Relaxed structures from a DFT study of SiCl4 adsorbed on bare Co(0001)

They can include metastable forms and reference structures, such as a clean host or a free molecule. Learned potentials proposed many of the starting structures, and made any amorphous part.

A slab (Cl4Co64Si, net moment 115.3 μB), relaxed in r2SCAN+rVV10 with the first 32 atoms held:
69
Lattice="9.8533 0 0 -4.9267 8.5332 0 0 0 27" pbc="T T F"
Co 0 1.422 5
Co 2.463 1.422 5
Co 4.927 1.422 5
Co 7.39 1.422 5
Co -1.232 3.555 5
Co 1.232 3.555 5
Co 3.695 3.555 5
Co 6.158 3.555 5
Co -2.463 5.689 5
Co 0 5.689 5
Co 2.463 5.689 5
Co 4.927 5.689 5
Co -3.695 7.822 5
Co -1.232 7.822 5
Co 1.232 7.822 5
Co 3.695 7.822 5
Co 1.232 0.711 7.001
Co 3.695 0.711 7.001
Co 6.158 0.711 7.001
Co 8.622 0.711 7.001
Co 0 2.844 7.001
Co 2.463 2.844 7.001
Co 4.927 2.844 7.001
Co 7.39 2.844 7.001
Co -1.232 4.978 7.001
Co 1.232 4.978 7.001
Co 3.695 4.978 7.001
Co 6.158 4.978 7.001
Co -2.463 7.111 7.001
Co 0 7.111 7.001
Co 2.463 7.111 7.001
Co 4.927 7.111 7.001
Co -0.038 1.444 9.064
Co 2.42 1.444 9.064
Co 4.885 1.446 9.06
Co 7.349 1.445 9.06
Co -1.274 3.578 9.057
Co 1.19 3.581 9.059
Co 3.654 3.578 9.058
Co 6.117 3.579 9.059
Co -2.505 5.716 9.066
Co -0.041 5.712 9.059
Co 2.42 5.712 9.059
Co 4.885 5.715 9.064
Co -3.736 7.845 9.082
Co -1.276 7.844 9.066
Co 1.19 7.847 9.057
Co 3.657 7.844 9.064
Co 1.196 0.742 11.008
Co 3.667 0.736 10.981
Co 6.123 0.732 10.989
Co 8.58 0.735 10.981
Co -0.038 2.87 10.981
Co 2.431 2.87 10.982
Co 4.892 2.864 10.989
Co 7.354 2.864 10.989
Co -1.263 4.992 10.981
Co 1.197 4.997 10.989
Co 3.656 4.992 10.982
Co 6.123 4.988 10.98
Co -2.49 7.126 11.012
Co -0.028 7.131 10.981
Co 2.422 7.131 10.981
Co 4.882 7.125 11.007
Cl 1.176 1.195 14.19
Cl 4.477 6.848 14.183
Cl -2.07 6.881 14.151
Si -3.727 7.814 14.855
Cl -3.706 7.795 16.875

A slab (Cl4Co64Si, net moment 115.3 μB), relaxed in r2SCAN+rVV10 with the first 32 atoms held:
69
Lattice="9.8533 0 0 -4.9267 8.5332 0 0 0 27" pbc="T T F"
Co 0 1.422 5
Co 2.463 1.422 5
Co 4.927 1.422 5
Co 7.39 1.422 5
Co -1.232 3.555 5
Co 1.232 3.555 5
Co 3.695 3.555 5
Co 6.158 3.555 5
Co -2.463 5.689 5
Co 0 5.689 5
Co 2.463 5.689 5
Co 4.927 5.689 5
Co -3.695 7.822 5
Co -1.232 7.822 5
Co 1.232 7.822 5
Co 3.695 7.822 5
Co 1.232 0.711 7.001
Co 3.695 0.711 7.001
Co 6.158 0.711 7.001
Co 8.622 0.711 7.001
Co 0 2.844 7.001
Co 2.463 2.844 7.001
Co 4.927 2.844 7.001
Co 7.39 2.844 7.001
Co -1.232 4.978 7.001
Co 1.232 4.978 7.001
Co 3.695 4.978 7.001
Co 6.158 4.978 7.001
Co -2.463 7.111 7.001
Co 0 7.111 7.001
Co 2.463 7.111 7.001
Co 4.927 7.111 7.001
Co -0.037 1.444 9.064
Co 2.423 1.442 9.074
Co 4.884 1.444 9.063
Co 7.35 1.446 9.058
Co -1.272 3.578 9.058
Co 1.192 3.58 9.058
Co 3.654 3.58 9.057
Co 6.119 3.579 9.058
Co -2.504 5.716 9.064
Co -0.04 5.712 9.058
Co 2.423 5.712 9.062
Co 4.885 5.712 9.057
Co -3.732 7.847 9.074
Co -1.275 7.847 9.074
Co 1.192 7.845 9.058
Co 3.654 7.845 9.058
Co 1.189 0.736 11.01
Co 3.671 0.737 11.008
Co 6.132 0.731 10.981
Co 8.582 0.731 10.981
Co -0.037 2.869 10.981
Co 2.43 2.874 10.981
Co 4.897 2.87 10.98
Co 7.356 2.864 10.99
Co -1.262 4.991 10.981
Co 1.199 4.997 10.988
Co 3.661 4.997 10.988
Co 6.122 4.991 10.981
Co -2.497 7.12 11.009
Co -0.025 7.126 10.981
Co 2.43 7.13 10.988
Co 4.885 7.125 10.982
Cl 0.803 0.98 14.163
Cl 4.108 0.981 14.168
Cl -2.471 6.65 14.161
Si 2.455 0.025 14.845
Cl 2.453 0.022 16.865

A slab (Cl4Co64Si, net moment 115.4 μB), relaxed in r2SCAN+rVV10 with the first 32 atoms held:
69
Lattice="9.8533 0 0 -4.9267 8.5332 0 0 0 27" pbc="T T F"
Co 0 1.422 5
Co 2.463 1.422 5
Co 4.927 1.422 5
Co 7.39 1.422 5
Co -1.232 3.555 5
Co 1.232 3.555 5
Co 3.695 3.555 5
Co 6.158 3.555 5
Co -2.463 5.689 5
Co 0 5.689 5
Co 2.463 5.689 5
Co 4.927 5.689 5
Co -3.695 7.822 5
Co -1.232 7.822 5
Co 1.232 7.822 5
Co 3.695 7.822 5
Co 1.232 0.711 7.001
Co 3.695 0.711 7.001
Co 6.158 0.711 7.001
Co 8.622 0.711 7.001
Co 0 2.844 7.001
Co 2.463 2.844 7.001
Co 4.927 2.844 7.001
Co 7.39 2.844 7.001
Co -1.232 4.978 7.001
Co 1.232 4.978 7.001
Co 3.695 4.978 7.001
Co 6.158 4.978 7.001
Co -2.463 7.111 7.001
Co 0 7.111 7.001
Co 2.463 7.111 7.001
Co 4.927 7.111 7.001
Co 4.884 1.441 9.04
Co 3.647 3.576 9.047
Co 6.126 3.574 9.044
Co -2.502 5.715 9.041
Co -0.041 5.708 9.044
Co 2.412 5.718 9.048
Co 4.885 5.72 9.048
Co 1.194 7.848 9.044
Co -1.281 7.85 9.028
Co 7.368 1.437 9.093
Co -0.053 1.452 9.118
Co 2.412 1.453 9.054
Co -1.255 3.567 9.093
Co 1.185 3.572 9.107
Co -3.747 7.851 9.054
Co 3.657 7.854 9.107
Co 4.889 2.856 10.942
Co 3.673 4.99 10.934
Co 6.129 5.004 10.943
Co -0.049 7.139 10.944
Co 1.211 0.723 10.976
Co 3.653 0.722 10.955
Co 6.091 0.721 10.965
Co 2.467 2.844 11.029
Co 7.313 2.889 11.023
Co -1.274 5.03 10.965
Co 1.187 5.047 11.006
Co -2.494 7.141 10.955
Co 2.38 7.115 11.006
Co 4.928 7.108 11.029
Co 8.57 0.742 11.202
Co -0.052 2.873 11.2
Si 8.509 2.201 12.937
Cl 1.486 3.779 12.882
Cl 3.628 7.489 12.882
Cl 6.734 3.237 13.603
Cl -0.547 1.738 14.768

A slab (Cl4Co64Si, net moment 114.9 μB), relaxed in r2SCAN+rVV10 with the first 32 atoms held:
69
Lattice="9.8533 0 0 -4.9267 8.5332 0 0 0 27" pbc="T T F"
Co 0 1.422 5
Co 2.463 1.422 5
Co 4.927 1.422 5
Co 7.39 1.422 5
Co -1.232 3.555 5
Co 1.232 3.555 5
Co 3.695 3.555 5
Co 6.158 3.555 5
Co -2.463 5.689 5
Co 0 5.689 5
Co 2.463 5.689 5
Co 4.927 5.689 5
Co -3.695 7.822 5
Co -1.232 7.822 5
Co 1.232 7.822 5
Co 3.695 7.822 5
Co 1.232 0.711 7.001
Co 3.695 0.711 7.001
Co 6.158 0.711 7.001
Co 8.622 0.711 7.001
Co 0 2.844 7.001
Co 2.463 2.844 7.001
Co 4.927 2.844 7.001
Co 7.39 2.844 7.001
Co -1.232 4.978 7.001
Co 1.232 4.978 7.001
Co 3.695 4.978 7.001
Co 6.158 4.978 7.001
Co -2.463 7.111 7.001
Co 0 7.111 7.001
Co 2.463 7.111 7.001
Co 4.927 7.111 7.001
Co 7.338 1.45 9.017
Co -0.023 1.454 9.021
Co -1.267 3.578 9.049
Co -2.504 5.704 9.048
Co -0.041 5.711 9.036
Co -1.272 7.852 9.048
Co 2.424 1.439 9.099
Co 4.881 1.442 9.088
Co 1.208 3.572 9.054
Co 3.655 3.582 9.097
Co 6.105 3.583 9.059
Co 2.434 5.713 9.064
Co 4.897 5.713 9.112
Co -3.746 7.837 9.07
Co 1.198 7.841 9.053
Co 3.675 7.827 9.081
Co 8.57 0.794 10.923
Co 1.152 0.708 10.986
Co 6.161 0.72 10.959
Co 4.906 2.836 11.032
Co -0.029 2.872 10.971
Co 7.36 2.86 10.951
Co -1.256 4.991 10.963
Co 1.195 4.988 10.958
Co 3.627 5.008 11.031
Co 6.174 4.966 11.031
Co -2.48 7.126 10.952
Co -0.041 7.122 10.955
Co 2.405 7.136 11.009
Co 3.649 0.703 11.053
Co 2.421 2.863 11.053
Co 4.899 7.162 11.176
Si 9.004 0.028 12.875
Cl 3.659 2.123 12.877
Cl 4.978 5.526 12.889
Cl 2.534 7.745 14.026
Cl 0.496 0.681 14.294

A slab (Cl4Co64Si, net moment 115.2 μB), relaxed in r2SCAN+rVV10 with the first 32 atoms held:
69
Lattice="9.8533 0 0 -4.9267 8.5332 0 0 0 27" pbc="T T F"
Co 0 1.422 5
Co 2.463 1.422 5
Co 4.927 1.422 5
Co 7.39 1.422 5
Co -1.232 3.555 5
Co 1.232 3.555 5
Co 3.695 3.555 5
Co 6.158 3.555 5
Co -2.463 5.689 5
Co 0 5.689 5
Co 2.463 5.689 5
Co 4.927 5.689 5
Co -3.695 7.822 5
Co -1.232 7.822 5
Co 1.232 7.822 5
Co 3.695 7.822 5
Co 1.232 0.711 7.001
Co 3.695 0.711 7.001
Co 6.158 0.711 7.001
Co 8.622 0.711 7.001
Co 0 2.844 7.001
Co 2.463 2.844 7.001
Co 4.927 2.844 7.001
Co 7.39 2.844 7.001
Co -1.232 4.978 7.001
Co 1.232 4.978 7.001
Co 3.695 4.978 7.001
Co 6.158 4.978 7.001
Co -2.463 7.111 7.001
Co 0 7.111 7.001
Co 2.463 7.111 7.001
Co 4.927 7.111 7.001
Co -1.274 3.574 9.043
Co 6.118 3.569 9.045
Co -2.51 5.714 9.044
Co -0.038 5.699 9.046
Co 4.875 5.699 9.043
Co -0.022 1.419 9.084
Co 2.425 1.44 9.111
Co 4.878 1.432 9.05
Co 7.363 1.44 9.062
Co 1.194 3.576 9.051
Co 3.648 3.582 9.064
Co 2.425 5.711 9.105
Co -1.271 7.846 9.06
Co 1.199 7.827 9.062
Co 3.64 7.847 9.07
Co -3.725 7.861 9.065
Co 6.124 0.723 10.946
Co -0.049 2.871 10.946
Co 8.565 0.742 11.043
Co 2.429 2.882 11
Co 4.915 2.869 10.952
Co 7.352 2.872 10.966
Co -1.275 4.999 10.957
Co 1.147 4.971 11.023
Co 6.113 5.003 10.964
Co -2.498 7.1 10.984
Co -0.056 7.132 10.955
Co 4.897 7.104 10.95
Co 3.704 0.713 11.052
Co 3.692 4.984 11.052
Co 2.416 7.142 11.079
Co 1.173 0.709 11.174
Cl 2.589 1.591 12.892
Cl 2.347 5.595 12.884
Si 4.987 8.118 12.868
Cl 8.373 0.711 13.786
Cl -3.893 7.349 14.509

A slab (Cl4Co64Si, net moment 103.8 μB), relaxed in rev-vdW-DF2 with the first 32 atoms held:
69
Lattice="9.8918 0 0 -4.9459 8.5665 0 0 0 27.1053" pbc="T T F"
Co 0 1.428 5.019
Co 2.473 1.428 5.019
Co 4.946 1.428 5.019
Co 7.419 1.428 5.019
Co -1.237 3.569 5.019
Co 1.237 3.569 5.019
Co 3.709 3.569 5.019
Co 6.182 3.569 5.019
Co -2.473 5.711 5.019
Co 0 5.711 5.019
Co 2.473 5.711 5.019
Co 4.946 5.711 5.019
Co -3.709 7.853 5.019
Co -1.237 7.853 5.019
Co 1.237 7.853 5.019
Co 3.709 7.853 5.019
Co 1.237 0.714 7.028
Co 3.709 0.714 7.028
Co 6.182 0.714 7.028
Co 8.656 0.714 7.028
Co 0 2.855 7.028
Co 2.473 2.855 7.028
Co 4.946 2.855 7.028
Co 7.419 2.855 7.028
Co -1.237 4.997 7.028
Co 1.237 4.997 7.028
Co 3.709 4.997 7.028
Co 6.182 4.997 7.028
Co -2.473 7.139 7.028
Co 0 7.139 7.028
Co 2.473 7.139 7.028
Co 4.946 7.139 7.028
Co 0.012 1.421 9.07
Co 2.484 1.419 9.076
Co 4.955 1.421 9.07
Co 7.43 1.422 9.069
Co -1.226 3.563 9.069
Co 1.247 3.563 9.068
Co 3.72 3.563 9.067
Co 6.194 3.563 9.068
Co -2.462 5.706 9.07
Co 0.011 5.705 9.067
Co 2.484 5.705 9.069
Co 4.956 5.705 9.068
Co -3.697 7.847 9.076
Co -1.227 7.847 9.076
Co 1.248 7.846 9.068
Co 3.72 7.846 9.068
Co 1.238 0.713 11.023
Co 3.723 0.713 11.024
Co 6.195 0.709 11.01
Co 8.659 0.709 11.01
Co 0.006 2.855 11.01
Co 2.481 2.858 11.01
Co 4.956 2.855 11.009
Co 7.426 2.851 11.016
Co -1.227 4.989 11.009
Co 1.244 4.993 11.015
Co 3.717 4.993 11.015
Co 6.188 4.989 11.009
Co -2.466 7.128 11.024
Co 0.013 7.131 11.01
Co 2.481 7.134 11.015
Co 4.948 7.131 11.01
Cl 0.809 0.968 14.307
Cl 4.136 0.97 14.293
Cl -2.472 6.654 14.292
Si 2.476 0.007 14.985
Cl 2.484 0.002 17.019

A slab (Cl4Co64Si, net moment 105.9 μB), relaxed in vdW-DF2 with the first 32 atoms held:
69
Lattice="10.2031 0 0 -5.1016 8.8362 0 0 0 27.9585" pbc="T T F"
Co 0 1.472 5.178
Co 2.55 1.472 5.178
Co 5.102 1.472 5.178
Co 7.652 1.472 5.178
Co -1.276 3.681 5.178
Co 1.276 3.681 5.178
Co 3.826 3.681 5.178
Co 6.377 3.681 5.178
Co -2.55 5.891 5.178
Co 0 5.891 5.178
Co 2.55 5.891 5.178
Co 5.102 5.891 5.178
Co -3.826 8.1 5.178
Co -1.276 8.1 5.178
Co 1.276 8.1 5.178
Co 3.826 8.1 5.178
Co 1.276 0.736 7.249
Co 3.826 0.736 7.249
Co 6.377 0.736 7.249
Co 8.928 0.736 7.249
Co 0 2.945 7.249
Co 2.55 2.945 7.249
Co 5.102 2.945 7.249
Co 7.652 2.945 7.249
Co -1.276 5.155 7.249
Co 1.276 5.155 7.249
Co 3.826 5.155 7.249
Co 6.377 5.155 7.249
Co -2.55 7.363 7.249
Co 0 7.363 7.249
Co 2.55 7.363 7.249
Co 5.102 7.363 7.249
Co 0.014 1.465 9.359
Co 2.564 1.464 9.361
Co 5.115 1.465 9.359
Co 7.666 1.465 9.36
Co -1.262 3.673 9.359
Co 1.289 3.674 9.359
Co 3.84 3.674 9.358
Co 6.391 3.673 9.359
Co -2.537 5.883 9.359
Co 0.014 5.883 9.358
Co 2.564 5.883 9.36
Co 5.115 5.883 9.358
Co -3.812 8.092 9.361
Co -1.262 8.092 9.36
Co 1.289 8.092 9.358
Co 3.839 8.092 9.359
Co 1.283 0.732 11.362
Co 3.841 0.732 11.361
Co 6.39 0.73 11.359
Co 8.936 0.73 11.359
Co 0.009 2.941 11.359
Co 2.562 2.943 11.358
Co 5.114 2.941 11.358
Co 7.663 2.939 11.363
Co -1.264 5.146 11.359
Co 1.286 5.148 11.362
Co 3.837 5.148 11.362
Co 6.387 5.146 11.359
Co -2.54 7.353 11.361
Co 0.014 7.355 11.357
Co 2.562 7.357 11.362
Co 5.109 7.356 11.358
Cl 0.923 0.95 15.016
Cl 4.284 0.951 15.012
Cl -2.497 6.875 15.012
Si -2.497 8.815 15.706
Cl -2.492 8.813 17.761

A slab (Cl4Co64Si, net moment 103.6 μB), relaxed in rev-vdW-DF2 with the first 32 atoms held:
69
Lattice="9.8918 0 0 -4.9459 8.5665 0 0 0 27.1053" pbc="T T F"
Co 0 1.428 5.019
Co 2.473 1.428 5.019
Co 4.946 1.428 5.019
Co 7.419 1.428 5.019
Co -1.237 3.569 5.019
Co 1.237 3.569 5.019
Co 3.709 3.569 5.019
Co 6.182 3.569 5.019
Co -2.473 5.711 5.019
Co 0 5.711 5.019
Co 2.473 5.711 5.019
Co 4.946 5.711 5.019
Co -3.709 7.853 5.019
Co -1.237 7.853 5.019
Co 1.237 7.853 5.019
Co 3.709 7.853 5.019
Co 1.237 0.714 7.028
Co 3.709 0.714 7.028
Co 6.182 0.714 7.028
Co 8.656 0.714 7.028
Co 0 2.855 7.028
Co 2.473 2.855 7.028
Co 4.946 2.855 7.028
Co 7.419 2.855 7.028
Co -1.237 4.997 7.028
Co 1.237 4.997 7.028
Co 3.709 4.997 7.028
Co 6.182 4.997 7.028
Co -2.473 7.139 7.028
Co 0 7.139 7.028
Co 2.473 7.139 7.028
Co 4.946 7.139 7.028
Co 0.02 1.434 9.028
Co 7.414 1.431 9.027
Co 2.48 1.422 9.09
Co 4.94 1.424 9.081
Co -1.231 3.569 9.053
Co 1.25 3.568 9.067
Co 3.708 3.568 9.091
Co 6.177 3.569 9.066
Co -2.472 5.706 9.055
Co 0.005 5.707 9.051
Co 2.484 5.716 9.079
Co 4.952 5.711 9.087
Co -3.721 7.843 9.082
Co 1.247 7.844 9.065
Co 3.719 7.835 9.098
Co -1.236 7.855 9.056
Co 8.645 0.789 10.947
Co 1.203 0.703 11.002
Co 6.21 0.712 10.979
Co 4.971 2.828 11.035
Co 0 2.861 10.995
Co 7.435 2.854 10.983
Co -1.222 4.99 10.989
Co 1.233 4.993 10.991
Co 3.69 5.003 11.029
Co 6.234 4.975 11.03
Co -2.456 7.138 10.984
Co -0.004 7.127 10.982
Co 3.703 0.672 11.054
Co 2.447 2.856 11.059
Co 2.439 7.146 11.072
Co 4.965 7.154 11.191
Cl 3.697 2.094 12.873
Cl 5.057 5.511 12.883
Si 4.073 8.481 12.866
Cl 2.359 7.497 13.724
Cl 0.226 0.453 14.535

A slab (Cl4Co64Si, net moment 105.6 μB), relaxed in vdW-DF2 with the first 32 atoms held:
69
Lattice="10.2031 0 0 -5.1016 8.8362 0 0 0 27.9585" pbc="T T F"
Co 0 1.472 5.178
Co 2.55 1.472 5.178
Co 5.102 1.472 5.178
Co 7.652 1.472 5.178
Co -1.276 3.681 5.178
Co 1.276 3.681 5.178
Co 3.826 3.681 5.178
Co 6.377 3.681 5.178
Co -2.55 5.891 5.178
Co 0 5.891 5.178
Co 2.55 5.891 5.178
Co 5.102 5.891 5.178
Co -3.826 8.1 5.178
Co -1.276 8.1 5.178
Co 1.276 8.1 5.178
Co 3.826 8.1 5.178
Co 1.276 0.736 7.249
Co 3.826 0.736 7.249
Co 6.377 0.736 7.249
Co 8.928 0.736 7.249
Co 0 2.945 7.249
Co 2.55 2.945 7.249
Co 5.102 2.945 7.249
Co 7.652 2.945 7.249
Co -1.276 5.155 7.249
Co 1.276 5.155 7.249
Co 3.826 5.155 7.249
Co 6.377 5.155 7.249
Co -2.55 7.363 7.249
Co 0 7.363 7.249
Co 2.55 7.363 7.249
Co 5.102 7.363 7.249
Co 0.011 1.476 9.324
Co 7.66 1.472 9.323
Co -1.267 3.683 9.341
Co -2.55 5.882 9.345
Co 0.007 5.885 9.335
Co -1.272 8.103 9.342
Co 1.28 8.093 9.334
Co 2.564 1.467 9.379
Co 5.1 1.47 9.373
Co 1.293 3.675 9.354
Co 3.83 3.682 9.393
Co 6.374 3.683 9.36
Co 2.567 5.884 9.352
Co 5.115 5.895 9.398
Co -3.841 8.082 9.37
Co 3.853 8.088 9.382
Co 1.25 0.725 11.322
Co 6.415 0.717 11.314
Co 8.913 0.792 11.348
Co 7.673 2.939 11.324
Co 0.002 2.955 11.334
Co -1.257 5.148 11.333
Co 1.277 5.154 11.333
Co 0.005 7.347 11.326
Co -2.53 7.363 11.32
Co 2.521 7.366 11.339
Co 3.826 0.684 11.408
Co 5.141 2.906 11.382
Co 2.525 2.953 11.412
Co 6.438 5.133 11.395
Co 3.796 5.172 11.382
Co 5.097 7.419 11.606
Cl 3.829 2.154 13.317
Si 9.371 0.025 13.368
Cl 5.222 5.65 13.354
Cl 2.742 8.074 14.62
Cl 0.588 0.729 14.759
